Relaxed structures: amorphous Al32Ta7Te61 oxide

A learned potential made each cell by melting and quenching, and DFT then relaxed it at 0 K.

A cell of the glass, with its volume free (Al11O66Ta3Te21), relaxed in r2SCAN+rVV10:
101
Lattice="11.4557 0 0 0 11.4557 0 0 0 11.4557" pbc="T T T"
Te 3.181 5.827 0.041
O 3.322 7.675 0.012
O 0.552 7.223 0.259
Al 10.889 3.056 0.439
Te 4.731 0.367 0.455
O 3.702 2.957 0.645
O 6.682 3.366 0.677
O 9.172 10.804 0.684
O 4.776 5.514 0.948
Te 8.17 4.444 1.074
O 6.909 8.332 1.134
Al 3.264 9.053 1.105
Te 11.031 10.624 1.101
O 0.945 2.534 1.236
O 10.855 4.873 1.209
O 9.274 7.153 1.236
O 6.207 10.926 1.188
Al 5.087 3.813 1.259
O 9.392 2.737 1.578
Te 11.045 6.611 1.782
O 1.772 9.421 1.993
O 3.702 0.653 2.076
O 10.949 0.696 2.239
Ta 2.515 2.583 2.187
O 4.503 9.013 2.294
O 10.563 9.411 2.456
Ta 6.303 9.476 2.623
O 2.464 4.352 2.761
O 4.925 3.223 2.898
Te 9.497 1.551 3.206
O 2.461 7.312 3.45
O 7.959 9.967 3.451
O 2.443 1.623 3.843
O 6.349 7.823 3.834
O 5.47 10.946 3.807
Al 3.658 0.247 3.912
O 0.496 5.49 3.924
Te 1.597 8.951 3.885
O 10.638 2.745 4.048
Al 2.433 5.6 3.994
Al 9.605 9.737 3.962
O 7.023 4.746 4.07
O 4.344 5.637 4.186
O 6.719 2.028 4.415
O 2.907 10.163 4.406
O 10.118 11.371 4.504
Te 5.53 3.765 4.582
O 9.39 5.446 4.822
Te 4.974 7.359 5.027
O 10.1 8.537 5.052
Te 11.01 4.652 5.281
Te 6.274 0.463 5.37
O 4.442 0.92 5.485
Al 7.764 5.539 5.604
O 2.244 5.229 5.775
O 9.08 1.659 6.07
O 6.074 6.16 6.083
O 1.914 8.092 6.129
Te 10.821 0.803 6.21
O 6.01 8.87 6.348
O 11.28 6.257 6.514
Al 10.127 7.616 6.469
O 7.631 4.118 6.671
O 8.389 7.059 6.661
Te 2.932 2.526 6.935
Te 1.914 6.534 7.096
O 10.238 10.739 7.064
O 1.857 0.681 7.171
O 6.563 1.729 7.21
O 3.945 6.808 7.4
O 4.314 4.007 7.462
Ta 8.677 2.832 7.558
Te 7.348 8.506 7.567
O 10.614 1.883 8.02
O 1.617 3.297 8.02
O 9.724 4.298 8.137
O 10.41 8.363 8.089
Te 5.116 5.568 8.218
O 3.933 1.547 8.279
Al 10.431 10.115 8.719
O 6.474 7.484 8.839
Te 2.314 11.253 8.81
Te 5.805 1.984 8.936
O 0.768 10.192 8.901
Al 0.499 2.406 9.114
O 7.977 2.239 9.21
O 9.063 11.053 9.382
O 5.936 0.292 9.653
O 3.818 5.533 9.734
O 1.54 1.149 9.843
Al 10.127 4.685 9.756
Te 0.018 7.683 9.796
O 10.098 6.411 9.971
O 0.061 3.709 10.246
O 10.498 9.124 10.458
Te 8.674 0.742 10.788
O 10.42 1.471 10.916
O 9.094 3.96 10.975
O 7.357 5.904 11.262
Te 8.026 7.651 11.289
O 3.633 10.378 11.414

A cell of the glass, with its volume free (Al12O67Ta2Te22), relaxed in r2SCAN+rVV10:
103
Lattice="11.4995 0 0 0 11.4995 0 0 0 11.4995" pbc="T T T"
Te 0.899 5.871 0.106
O 6.887 2.751 0.199
O 2.452 9.393 0.175
O 3.815 0.524 0.708
O 10.714 5.487 0.819
O 4.287 4.323 0.941
O 10.018 1.148 0.969
Te 6.07 3.948 1.393
O 6.582 7.753 1.499
O 9.285 8.054 1.544
O 6.438 11.41 1.528
O 2.076 6.367 1.553
O 1.756 3.958 1.651
Te 4.743 7.959 1.691
Te 0.723 2.454 2.055
Al 3.186 5.04 2.219
Te 9.13 0.233 2.337
O 5.314 2.328 2.35
Te 4.866 0.517 2.369
Te 9.532 5.004 2.557
Al 7.911 7.914 2.641
O 4.446 6.395 2.671
O 10.728 3.421 2.773
Te 1.098 8.234 2.967
O 8.365 1.763 3.101
O 10.734 6.145 3.438
O 10.666 0.225 3.456
O 2.5 9.264 3.477
O 7.886 9.47 3.451
O 8.118 6.5 3.621
O 1.455 2.438 3.928
O 3.314 4.413 3.853
O 11.108 9.075 3.871
O 5.756 8.305 4.259
O 8.84 4.32 4.412
O 1.53 6.971 4.446
O 6.144 11.298 4.509
O 4.14 1.661 4.629
Al 8.432 2.595 4.646
Te 0.586 5.325 4.75
Te 6.964 9.702 5.048
Ta 2.802 3.009 5.088
Te 11.212 10.58 5.066
O 6.817 2.536 5.326
Al 8.208 5.908 5.352
Te 4.743 7.057 5.436
O 9.403 10.364 5.562
O 9.535 1.772 5.714
O 6.27 5.824 5.739
O 8.606 7.6 6.013
Te 5.436 1.524 6.063
O 2.042 4.689 6.116
O 11.03 5.939 6.14
O 1.991 2.099 6.499
O 4.647 3.286 6.482
O 11.306 9.019 6.564
O 5.159 8.337 6.732
O 8.394 4.902 6.912
Al 5.578 4.693 7.038
O 11.417 0.467 7.203
Te 9.502 8.804 7.19
O 2.29 10.804 7.15
O 4.231 5.844 7.28
Te 10.018 1.664 7.505
Al 1.7 0.898 7.711
Al 2.594 5.277 7.682
Te 2.126 9.055 7.758
Al 11.328 6.191 7.865
O 8.901 0.252 8.07
O 6.586 1.691 8.055
O 1.488 6.507 8.204
O 10.14 7.397 8.336
O 6.472 10.125 8.275
Al 5.413 8.779 8.446
Al 7.237 0.107 8.582
O 3.313 1.294 8.63
O 6.307 4.459 8.62
O 10.557 4.829 8.697
Te 8.683 5.135 8.767
O 3.713 9.105 8.927
O 2.594 4.105 8.957
O 0.958 1.708 9.212
O 1.043 9.52 9.19
O 6.089 7.383 9.334
O 8.449 3.349 9.419
Ta 6.592 2.693 9.735
Te 2.823 2.546 9.939
O 4.788 2.949 10.041
O 6.922 0.664 10.245
Te 5.129 5.996 10.184
Te 11.133 1.116 10.667
Te 3.446 10.688 10.756
Al 0.758 9.432 10.947
O 5.152 9.928 11.056
Te 9.234 8.412 11.215
O 7.934 9.748 11.209
O 10.513 9.764 11.217
O 6.522 5.307 11.258
O 0.387 7.652 11.254
O 0.919 11.368 11.263
Al 6.627 10.841 11.381
O 0.27 2.69 11.478
O 4.34 7.184 11.491

A cell of the glass, with its volume free (Al11O66Ta3Te21), relaxed in r2SCAN+rVV10:
101
Lattice="11.4149 0 0 0 11.4149 0 0 0 11.4149" pbc="T T T"
O 4.207 5.954 0.052
O 6.384 8.276 0.091
Te 3.855 0.407 0.342
O 0.688 10.96 0.519
O 3.936 2.241 0.551
O 10.644 4.153 0.681
O 7.782 3.92 0.89
O 11.253 8.045 0.869
O 8.198 0.183 1.099
O 0.57 2.142 1.165
O 8.382 6.604 1.347
Te 3.002 4.906 1.468
Te 7.851 8.414 1.529
O 2.513 6.754 1.848
O 5.137 0.262 1.852
Al 0.67 0.533 2.076
Al 8.009 5.06 2.154
O 9.566 2.23 2.339
Te 10.948 6.964 2.365
O 1.274 4.513 2.493
Te 5.587 2.064 2.55
Ta 11.128 3.389 2.573
O 2.107 11.061 2.739
O 10.606 11.188 2.726
Ta 8.94 0.544 2.888
O 6.448 5.187 2.908
O 6.6 8.306 2.905
O 9.48 4.686 3.212
O 9.695 8.023 3.204
O 0.719 1.851 3.448
O 6.993 1.243 3.526
Al 2.723 7.265 3.61
O 0.902 7.578 3.711
O 4.219 1.947 3.81
O 3.454 8.867 3.789
O 8.271 10.235 3.776
O 3.908 5.966 3.882
Te 3.32 10.715 4.089
Te 5.691 5.743 4.518
O 11.198 3.694 4.655
Te 6.697 9.858 4.726
O 9.364 1.226 4.757
O 5.479 3.942 4.959
Al 9.699 4.718 5.046
O 8.209 5.804 5.315
Te 0.762 2.213 5.41
O 2.42 3.035 5.372
Al 4.205 2.817 5.486
Al 0.536 7.433 5.464
O 10.693 6.197 5.58
O 2.153 10.707 5.629
O 2.289 7.189 5.705
O 6.952 8.202 5.655
Te 8.853 7.487 5.793
Te 8.184 1.842 6.09
O 9.1 3.498 6.244
O 7.437 10.775 6.226
O 4.909 1.377 6.281
O 11.276 8.766 6.352
Te 10.368 10.51 6.366
Te 3.538 7.668 7.145
O 0.384 3.204 7.243
O 9.187 0.793 7.347
O 4.189 3.661 7.266
O 5.539 6.121 7.278
O 0.257 11.145 7.549
O 2.351 1.365 7.693
O 8.978 7.148 7.696
Ta 2.227 10.778 7.661
O 2.233 8.824 7.841
O 9.34 9.741 7.787
O 4.143 10.819 7.82
O 2.969 6.051 8.022
Al 7.792 10.792 8.121
Te 4.883 1.157 8.165
O 6.723 0.859 8.292
Te 4.62 5.034 8.437
Te 1.738 3.025 8.538
Te 10.318 5.225 8.61
O 6.706 9.393 8.601
Al 9.81 8.362 8.879
O 10.914 6.918 9.392
O 4.555 7.82 9.496
O 0.216 4.267 9.597
Te 6.862 7.854 9.634
O 1.856 10.858 9.569
O 8.97 4.869 9.826
O 11.146 9.292 9.826
O 8.452 11.092 9.844
O 1.072 2.027 10.025
O 8.645 8.263 10.175
Te 0.088 11.217 10.214
O 5.064 0.14 10.385
O 2.074 7.524 10.482
O 9.268 2.141 10.659
Al 0.421 7.865 10.657
Te 7.742 1.036 10.865
Al 0.631 3.352 11.245
Te 3.761 7.771 11.244
Al 9.112 3.801 11.259
O 2.018 4.451 11.365

A cell of the glass, with its volume free (Al12O67Ta2Te22), relaxed in r2SCAN+rVV10:
103
Lattice="11.4662 0 0 0 11.4662 0 0 0 11.4662" pbc="T T T"
O 9.696 4.738 0.015
Te 11.085 5.984 0.134
Te 2.75 9.172 0.258
O 7.119 7.012 0.441
Te 4.142 1.821 0.467
O 4.565 5.743 0.591
Al 0.668 2.909 0.847
O 6.009 0.843 0.859
Al 7.602 1.634 0.885
O 0.776 4.697 0.906
O 8.681 0.251 0.966
Al 5.974 10.549 1.096
O 11.27 10.517 1.18
O 4.273 10.213 1.518
O 2.813 7.918 1.669
Al 4.148 6.776 1.918
O 10.277 6.521 1.959
O 7.412 2.661 2.316
O 6.943 9.9 2.406
O 0.55 2.374 2.53
Te 7.37 7.766 2.54
O 5.538 7.558 2.568
Te 0.286 8.812 2.775
O 7.687 5.803 3.03
O 3.321 0.658 3.063
Te 9.466 5.153 3.138
O 3.519 5.849 3.226
O 1.552 10.133 3.292
O 9.514 1.567 3.533
O 3.096 3.212 3.545
O 10.201 9.382 3.64
Te 3.687 10.231 3.597
Te 2.118 4.819 3.779
Te 7.68 2.058 4.077
Ta 11.253 1.823 4.15
O 0.708 7.589 4.237
Al 6.882 10.193 4.179
O 5.372 11.078 4.191
O 6.955 8.407 4.526
O 8.403 3.751 4.576
Te 3.443 1.612 4.735
O 9.856 6.051 4.759
O 8.234 10.908 4.936
O 11.217 0.006 5.013
O 1.582 1.631 5.224
O 5.925 3.001 5.189
O 10.906 3.342 5.162
Al 9.841 10.246 5.216
O 3.012 11.122 5.304
Al 10.962 7.293 5.487
O 2.611 5.064 5.569
Al 1.304 11.255 5.904
O 4.779 6.87 5.996
Al 9.341 3.673 6.132
Al 6.196 7.919 6.069
O 10.023 8.642 6.155
O 9.086 1.964 6.491
Te 2.96 6.934 6.506
O 1.256 9.511 6.548
Te 5.833 4.1 6.69
O 5.832 9.532 6.702
O 0.434 6.576 6.826
O 7.722 4.338 6.958
O 7.269 6.998 7.069
O 9.761 10.854 7.067
O 10.011 4.771 7.415
Te 8.425 0.6 7.629
O 1.14 0.252 7.685
Te 0.638 4.889 7.776
O 2.727 5.624 7.926
Al 9.793 9.161 7.901
O 3.507 10.674 7.899
O 5.75 2.806 7.998
Ta 8.518 6.01 8.022
O 3.541 7.889 8.315
Te 1.485 9.887 8.387
Te 5.151 10.041 8.42
O 9.529 7.471 8.547
O 5.762 0.35 8.578
O 3.098 2.178 8.562
O 11.172 9.547 8.931
O 8.348 9.837 8.88
O 0.417 2.793 8.969
Al 4.77 1.762 9.102
O 9.328 1.198 9.188
Te 1.615 1.48 9.46
O 0.314 5.525 9.493
O 7.839 5.463 9.613
O 5.412 6.264 9.632
Te 3.4 6.725 9.877
Te 9.604 3.057 10.139
Te 7.699 8.653 10.264
O 3.906 0.544 10.583
O 4.991 2.837 10.6
O 1.782 7.872 10.632
O 4.242 8.35 10.839
O 8.006 2.691 11.039
Te 6.269 5.435 11.139
O 6.6 9.933 11.054
O 10.739 2.222 11.428
O 2.094 2.397 11.373
Te 10 10.881 11.385
O 9.157 9.045 11.464

A cell of the glass, with its volume free (Al11O68Ta3Te22), relaxed in r2SCAN+rVV10:
104
Lattice="11.6773 0 0 0 11.6773 0 0 0 11.6773" pbc="T T T"
O 6.223 5.074 0.012
O 5.365 10.361 0.238
Al 1.039 7.567 0.274
O 2.488 6.567 0.511
O 9.706 11.3 0.506
Te 10.079 2.994 0.582
O 11.241 6.685 0.633
Te 6.504 6.744 0.912
O 3.642 0.345 0.979
O 1.216 4.131 1.044
Te 1.762 0.514 1.079
Te 6.295 2.824 1.137
O 8.826 8.817 1.098
O 6.247 0.908 1.157
O 9.437 4.674 1.414
O 4.79 6.792 1.58
O 8.939 1.978 1.674
O 1.428 8.349 1.789
Al 9.333 0.326 2.033
Te 4.977 10.561 2.088
O 4.811 3.217 2.218
O 3.606 9.265 2.262
Ta 3.064 7.127 2.38
O 6.327 8.988 2.417
O 7.172 5.938 2.461
O 1.683 11.225 2.653
Al 1.305 4.372 2.8
O 8.048 11.088 2.779
Al 8.676 5.134 2.931
O 2.726 5.378 2.883
Te 8.073 9.263 3.107
O 10.632 0.397 3.196
Al 1.747 9.523 3.225
O 1.222 2.779 3.523
O 0.05 5.264 3.637
O 9.386 6.451 3.841
Te 11.177 7.052 3.776
O 3.586 1.418 3.922
O 8.301 3.72 3.881
Al 4.643 2.92 3.965
O 1.889 7.719 3.957
O 0.078 9.672 3.959
O 4.249 7.307 4.17
O 5.728 4.582 4.579
O 6.089 2.153 4.666
O 2.765 9.786 4.848
Te 11.24 11.299 4.773
O 7.132 9.823 4.926
Te 2.145 2.066 5.002
O 3.351 3.546 5.17
Te 6.125 6.455 5.197
O 9.671 10.363 5.321
Te 7.247 3.5 5.416
Te 3.128 7.993 5.6
O 11.364 7.187 5.687
Te 4.535 10.879 5.826
O 10.034 1.457 5.879
Te 7.938 11.198 6.01
O 7.525 5.426 6.053
Te 10.455 3.224 6.288
O 4.686 9.034 6.266
O 0.613 3.063 6.469
O 4.905 6.396 6.583
O 6.031 11.265 7.045
O 3.258 11.366 7.102
Te 4.227 4.131 7.436
O 2.61 5.033 7.46
Te 10.914 7.762 7.492
O 8.229 10.315 7.632
O 0.351 9.236 7.683
O 3.472 2.438 7.83
O 9.913 3.212 8.133
O 0.424 6.523 8.139
Al 3.062 0.857 8.395
O 1.315 0.96 8.731
Al 2.05 6.161 8.682
O 3.248 7.479 8.733
Al 6.803 10.515 8.757
O 5.38 9.427 8.865
O 7.479 4.727 9.097
O 4.549 4.613 9.262
Te 0.73 2.637 9.404
Al 8.992 4.009 9.427
O 6.438 0.317 9.702
Te 0.933 10.128 9.687
O 3.718 0.305 9.907
Al 6.061 5.229 9.888
O 10.797 10.383 9.938
O 5.775 7.001 10.036
Te 4.421 8.301 9.951
O 10.178 5.194 10.128
O 1.673 5.293 10.165
O 7.797 9.922 10.184
O 9.903 7.996 10.333
O 1.069 8.402 10.432
O 11.238 1.874 10.605
O 2.211 2.73 10.676
O 8.768 3.057 10.926
Ta 5.198 0.539 11.022
Ta 9.316 9.785 11.144
O 5.274 2.515 11.21
Te 9.631 6.459 11.402
Te 2.66 4.482 11.544
O 1.327 10.773 11.588

A cell of the glass, with its volume free (Al12O67Ta2Te22), relaxed in r2SCAN+rVV10:
103
Lattice="11.4214 0 0 0 11.4214 0 0 0 11.4214" pbc="T T T"
Al 8.784 7.937 0.141
O 10.123 9.263 0.156
O 8.05 6.053 0.278
O 7.284 8.915 0.583
Te 4.79 2.089 0.684
Te 10.876 3.911 0.713
O 10.504 2.071 0.782
Te 0.627 0.264 0.86
Te 3.372 6.043 0.928
O 6.163 3.218 1.355
O 8.12 0.916 1.466
O 3.528 3.195 1.617
O 1.345 9.979 1.653
O 1.665 6.506 1.89
O 9.112 7.497 1.866
O 4.757 8.588 1.945
O 1.673 1.265 1.968
O 9.659 4.54 1.975
O 0.768 3.811 2.098
Te 6.744 9.768 2.141
Al 8.541 5.88 2.265
O 6.745 5.717 2.372
O 10.825 11.362 2.517
Al 2.175 2.793 2.744
Al 9.144 0.343 2.814
O 8.568 10.049 2.812
Al 6.356 3.19 3.127
Te 3.43 9.203 3.142
Al 0.304 9.973 3.158
O 4.136 10.927 3.191
O 5.732 1.546 3.394
Te 0.984 5.698 3.505
O 6.952 8.33 3.477
Al 9.086 8.328 3.468
O 10.847 8.595 3.629
Te 5.467 6.074 3.662
O 5.088 4.24 3.816
O 2.29 4.349 3.894
O 7.748 3.802 3.975
O 8.929 6.272 4.053
O 8.889 1.251 4.208
O 2.656 1.82 4.267
O 1.412 10.587 4.404
O 2.023 6.968 4.482
O 6.483 10.642 4.622
Te 5.047 0.549 4.799
O 4.437 8.647 4.774
O 0.092 1.678 5.107
O 6.488 6.094 5.254
O 8.853 8.721 5.338
Ta 8.151 4.926 5.416
Te 1.622 0.711 5.47
Al 9.774 1.878 5.505
Te 6.212 8.929 5.509
O 9.852 3.759 5.782
O 6.257 1.66 5.973
Te 3.556 3.832 5.989
O 0.629 5.42 6.1
Te 10.208 7.632 6.08
Al 2 6.651 6.221
O 3.405 5.624 6.533
O 9.017 6.241 6.689
O 7.236 3.93 6.764
O 5.352 10.076 6.825
O 2.075 3.184 6.921
O 9.546 1.28 7.102
Te 11.296 4.078 7.207
O 1.558 7.965 7.177
O 0.278 10.648 7.215
Te 6.304 2.417 7.695
O 4.736 3.516 7.651
O 10.058 8.109 7.927
Al 10.487 0.188 8.047
Al 1.329 9.449 8.005
O 2.854 10.353 8.232
O 4.9 0.898 8.313
O 10.865 5.376 8.465
Te 8.09 9.434 8.458
Ta 4.697 10.48 8.61
O 4.734 8.283 8.803
Al 9.586 6.599 8.931
O 9.351 10.663 9.04
O 8.267 5.384 9.106
O 0.021 1.144 9.226
Te 1.892 1.325 9.187
O 6.663 10.299 9.301
Te 3.265 4.406 9.739
O 8.253 8.01 9.717
O 0.731 9.234 9.667
O 1.696 3.132 9.816
O 4.351 2.957 10.408
Te 7.332 4.761 10.563
O 10.336 6.94 10.578
O 4.42 10.098 10.608
O 6.582 1.603 10.728
Te 4.943 8.28 10.656
O 4.591 5.562 10.772
O 2.262 0.636 10.879
O 8.666 3.401 11.013
Te 8.393 1.41 11.1
O 2.169 5.089 11.213
Te 0.227 8.267 11.165
O 3.143 7.677 11.331
